Relaxed structures from a DFT study of NH2 adsorbed on Si0.5Ge0.5(100)-(2×1), with one Cl on each dimer atom

They can include metastable forms and reference structures, such as a clean host or a free molecule. Learned potentials proposed many of the starting structures, and made any amorphous part.

A slab (Cl8Ge28H18NSi28, net moment 1 μB), relaxed in r2SCAN+rVV10 with the first 32 atoms held:
83
Lattice="11.0667 0 0 0 11.0667 0 0 0 28" pbc="T T F"
H 3.596 0.844 5.008
H 9.13 0.837 5.006
H 4.705 1.918 5.013
H 10.255 1.961 5.027
H 0.814 3.579 5.035
H 6.37 3.603 5.013
H 1.926 4.693 5.019
H 7.489 4.716 5.039
H 9.122 6.337 5.039
H 3.593 6.367 5
H 4.722 7.495 5.027
H 10.248 7.492 5.04
H 0.82 9.111 5.042
H 6.348 9.117 5.04
H 1.931 10.231 5.012
H 7.464 10.232 5.009
Ge 2.767 0 5.954
Ge 8.3 0 5.954
Si 0 2.767 5.954
Ge 5.533 2.767 5.954
Ge 2.767 5.533 5.954
Si 8.3 5.533 5.954
Si 0 8.3 5.954
Si 5.533 8.3 5.954
Si 1.383 1.383 7.337
Ge 6.917 1.383 7.337
Si 4.15 4.15 7.337
Ge 9.683 4.15 7.337
Si 1.383 6.917 7.337
Si 6.917 6.917 7.337
Ge 4.15 9.683 7.337
Ge 9.683 9.683 7.337
Si 2.723 2.808 8.675
Si 0.051 5.511 8.704
Ge 5.539 5.526 8.714
Ge 2.747 8.278 8.733
Si 8.259 8.302 8.678
Si 5.543 11.051 8.71
Ge 0.011 0.035 8.752
Ge 8.332 2.751 8.776
Ge 4.113 1.385 9.995
Ge 9.659 6.901 9.985
Si 1.367 4.128 10.141
Si 6.942 4.169 10.07
Si 1.397 9.69 10.071
Ge 6.904 9.663 10.148
Si 9.746 1.425 10.188
Ge 4.134 6.889 10.193
Ge 5.532 2.788 11.376
Si 8.291 5.552 11.383
Ge 11.046 8.306 11.384
Si 2.762 11.055 11.38
Ge 8.353 0.035 11.551
Si 0.037 2.775 11.588
Ge 2.708 5.494 11.637
Si 5.502 8.286 11.577
Si 6.904 6.826 12.805
Si 4.101 9.733 12.813
Si 9.798 9.71 12.845
Si 1.465 1.309 12.857
Ge 6.871 1.423 12.889
Ge 9.656 4.264 12.878
Ge 4.208 4.076 12.982
Ge 1.249 6.972 12.976
Ge 8.614 8 13.97
Si 5.107 0.362 14.055
Ge 3.38 2.071 14.139
Ge 7.778 3.322 14.126
Si 6.041 5.076 14.139
Ge 2.255 8.883 14.105
Si 0.502 10.625 14.093
Si 10.927 5.629 14.403
Cl 1.196 4.199 15.09
N 10.343 6.15 15.902
Cl 11.032 0.071 16.003
Cl 8.044 8.58 15.988
Cl 5.62 10.895 15.959
Cl 5.597 5.641 16.058
H 9.712 6.907 16.11
Cl 8.317 2.843 16.171
Cl 2.774 8.403 16.151
Cl 3.157 2.194 16.301
H 10.565 5.591 16.713

A slab (Cl8Ge28H18NSi28, net moment 1 μB), relaxed in r2SCAN+rVV10 with the first 32 atoms held:
83
Lattice="11.0667 0 0 0 11.0667 0 0 0 28" pbc="T T F"
H 3.596 0.844 5.008
H 9.13 0.837 5.006
H 4.705 1.918 5.013
H 10.255 1.961 5.027
H 0.814 3.579 5.035
H 6.37 3.603 5.013
H 1.926 4.693 5.019
H 7.489 4.716 5.039
H 9.122 6.337 5.039
H 3.593 6.367 5
H 4.722 7.495 5.027
H 10.248 7.492 5.04
H 0.82 9.111 5.042
H 6.348 9.117 5.04
H 1.931 10.231 5.012
H 7.464 10.232 5.009
Ge 2.767 0 5.954
Ge 8.3 0 5.954
Si 0 2.767 5.954
Ge 5.533 2.767 5.954
Ge 2.767 5.533 5.954
Si 8.3 5.533 5.954
Si 0 8.3 5.954
Si 5.533 8.3 5.954
Si 1.383 1.383 7.337
Ge 6.917 1.383 7.337
Si 4.15 4.15 7.337
Ge 9.683 4.15 7.337
Si 1.383 6.917 7.337
Si 6.917 6.917 7.337
Ge 4.15 9.683 7.337
Ge 9.683 9.683 7.337
Si 2.732 2.807 8.665
Si 0.046 5.52 8.695
Ge 5.533 5.535 8.724
Ge 2.755 8.277 8.742
Si 8.258 8.292 8.678
Si 5.537 11.055 8.706
Ge 0.006 0.038 8.756
Ge 8.329 2.743 8.776
Ge 4.118 1.396 9.998
Ge 9.654 6.891 9.996
Si 1.395 4.156 10.106
Si 6.938 4.16 10.063
Ge 6.87 9.636 10.129
Si 1.401 9.699 10.067
Si 9.714 1.401 10.205
Ge 4.16 6.919 10.228
Ge 5.542 2.792 11.391
Si 8.271 5.529 11.386
Ge 11.057 8.308 11.373
Si 2.775 11.059 11.378
Si 0.07 2.781 11.509
Ge 8.323 11.016 11.546
Ge 2.749 5.487 11.638
Si 5.533 8.296 11.655
Si 1.438 1.331 12.789
Ge 9.726 4.251 12.817
Ge 6.801 1.324 12.87
Si 6.971 6.817 12.869
Si 9.739 9.625 12.86
Si 4.069 9.755 12.877
Ge 4.268 4.1 12.999
Ge 1.305 6.988 12.963
Ge 7.97 3.091 14.022
Si 0.393 10.694 14.009
Si 4.988 0.429 14.141
Ge 3.261 2.183 14.121
Ge 8.803 7.785 14.087
Ge 2.135 8.991 14.116
Si 10.548 6.053 14.164
Si 5.697 5.486 14.374
Cl 4.361 6.935 15.036
Cl 10.93 0.177 15.906
N 6.253 4.984 15.892
Cl 8.534 2.541 16.052
H 6.888 4.239 16.128
Cl 10.975 5.519 16.092
Cl 8.222 8.314 16.108
Cl 5.511 11.002 16.057
Cl 2.689 2.671 16.151
Cl 2.32 8.856 16.282
H 5.988 5.536 16.694

A slab (Cl8Ge28H18NSi28, net moment 1 μB), relaxed in r2SCAN+rVV10 with the first 32 atoms held:
83
Lattice="11.0667 0 0 0 11.0667 0 0 0 28" pbc="T T F"
H 3.596 0.844 5.008
H 9.13 0.837 5.006
H 4.705 1.918 5.013
H 10.255 1.961 5.027
H 0.814 3.579 5.035
H 6.37 3.603 5.013
H 1.926 4.693 5.019
H 7.489 4.716 5.039
H 9.122 6.337 5.039
H 3.593 6.367 5
H 4.722 7.495 5.027
H 10.248 7.492 5.04
H 0.82 9.111 5.042
H 6.348 9.117 5.04
H 1.931 10.231 5.012
H 7.464 10.232 5.009
Ge 2.767 0 5.954
Ge 8.3 0 5.954
Si 0 2.767 5.954
Ge 5.533 2.767 5.954
Ge 2.767 5.533 5.954
Si 8.3 5.533 5.954
Si 0 8.3 5.954
Si 5.533 8.3 5.954
Si 1.383 1.383 7.337
Ge 6.917 1.383 7.337
Si 4.15 4.15 7.337
Ge 9.683 4.15 7.337
Si 1.383 6.917 7.337
Si 6.917 6.917 7.337
Ge 4.15 9.683 7.337
Ge 9.683 9.683 7.337
Si 2.726 2.792 8.664
Si 0.039 5.522 8.693
Ge 5.532 5.537 8.722
Ge 2.755 8.277 8.734
Si 8.27 8.3 8.678
Si 5.541 11.055 8.707
Ge 11.064 0.048 8.759
Ge 8.322 2.751 8.784
Ge 4.106 1.374 10.008
Ge 9.672 6.911 10.008
Si 1.353 4.117 10.085
Si 6.929 4.172 10.077
Si 1.401 9.699 10.051
Ge 6.915 9.677 10.127
Si 9.706 1.408 10.217
Ge 4.162 6.925 10.219
Ge 5.527 2.777 11.39
Si 8.279 5.555 11.388
Ge 0.02 8.335 11.392
Si 2.757 11.024 11.393
Ge 8.322 0.007 11.611
Si 0.018 2.79 11.553
Ge 2.699 5.469 11.556
Si 5.558 8.338 11.602
Si 1.428 1.314 12.785
Si 6.961 6.886 12.834
Si 4.134 9.757 12.843
Ge 4.184 4.119 12.93
Ge 9.629 4.231 12.894
Ge 1.308 6.936 12.924
Si 9.768 9.636 12.881
Ge 6.84 1.44 12.963
Si 5.015 0.448 14.117
Ge 3.259 2.173 14.091
Si 5.98 5.165 14.088
Si 10.545 6.039 14.146
Ge 8.818 7.791 14.085
Ge 2.388 8.744 14.149
Ge 7.678 3.412 14.162
Si 0.064 11.052 14.16
Cl 9.905 1.22 15.251
N 1.033 10.204 15.372
H 1.636 10.806 15.934
Cl 5.54 5.691 16.014
Cl 3.135 7.994 16.048
H 0.512 9.601 16.006
Cl 2.582 2.475 16.146
Cl 11.012 5.57 16.088
Cl 8.379 8.409 16.127
Cl 5.439 11.002 16.06
Cl 7.879 3.237 16.324

A slab (Cl8Ge28H18NSi28, net moment 1 μB), relaxed in r2SCAN+rVV10 with the first 32 atoms held:
83
Lattice="11.0667 0 0 0 11.0667 0 0 0 28" pbc="T T F"
H 3.596 0.844 5.008
H 9.13 0.837 5.006
H 4.705 1.918 5.013
H 10.255 1.961 5.027
H 0.814 3.579 5.035
H 6.37 3.603 5.013
H 1.926 4.693 5.019
H 7.489 4.716 5.039
H 9.122 6.337 5.039
H 3.593 6.367 5
H 4.722 7.495 5.027
H 10.248 7.492 5.04
H 0.82 9.111 5.042
H 6.348 9.117 5.04
H 1.931 10.231 5.012
H 7.464 10.232 5.009
Ge 2.767 0 5.954
Ge 8.3 0 5.954
Si 0 2.767 5.954
Ge 5.533 2.767 5.954
Ge 2.767 5.533 5.954
Si 8.3 5.533 5.954
Si 0 8.3 5.954
Si 5.533 8.3 5.954
Si 1.383 1.383 7.337
Ge 6.917 1.383 7.337
Si 4.15 4.15 7.337
Ge 9.683 4.15 7.337
Si 1.383 6.917 7.337
Si 6.917 6.917 7.337
Ge 4.15 9.683 7.337
Ge 9.683 9.683 7.337
Si 2.726 2.801 8.662
Si 0.048 5.518 8.702
Ge 5.54 5.533 8.711
Ge 2.743 8.281 8.748
Si 8.26 8.301 8.678
Si 5.558 11.042 8.712
Ge 0.002 0.042 8.75
Ge 8.336 2.732 8.779
Ge 4.12 1.379 9.976
Si 6.94 4.157 10.049
Ge 9.65 6.909 10.003
Si 1.361 4.117 10.114
Si 1.375 9.713 10.086
Si 9.714 1.375 10.216
Ge 4.179 6.935 10.203
Ge 6.934 9.67 10.164
Ge 5.542 2.77 11.349
Si 8.28 5.522 11.369
Ge 11.008 8.348 11.411
Si 2.783 11.057 11.371
Ge 2.731 5.5 11.547
Si 0.033 2.737 11.552
Si 5.572 8.31 11.626
Ge 8.374 11.035 11.654
Si 1.445 1.289 12.816
Ge 9.649 4.184 12.841
Si 7.001 6.845 12.844
Si 4.129 9.768 12.833
Ge 6.825 1.42 12.937
Ge 4.224 4.117 12.887
Ge 1.293 6.959 12.888
Si 9.526 9.847 13.466
Si 4.973 0.475 14.125
Ge 3.261 2.229 14.076
Ge 7.737 3.347 14.138
Si 6.021 5.115 14.1
Si 10.6 5.955 14.111
Ge 2.297 8.833 14.06
Ge 8.844 7.615 14.2
Si 0.6 10.601 14.153
Cl 8.424 10.779 15.054
Cl 0.068 5.442 16.026
Cl 5.446 5.622 15.997
N 8.318 7.558 15.958
Cl 5.261 0.002 16.101
Cl 0.532 0.089 16.131
Cl 2.774 2.83 16.096
Cl 2.819 8.269 16.086
Cl 8.232 2.991 16.211
H 7.631 8.256 16.221
H 9.089 7.593 16.615
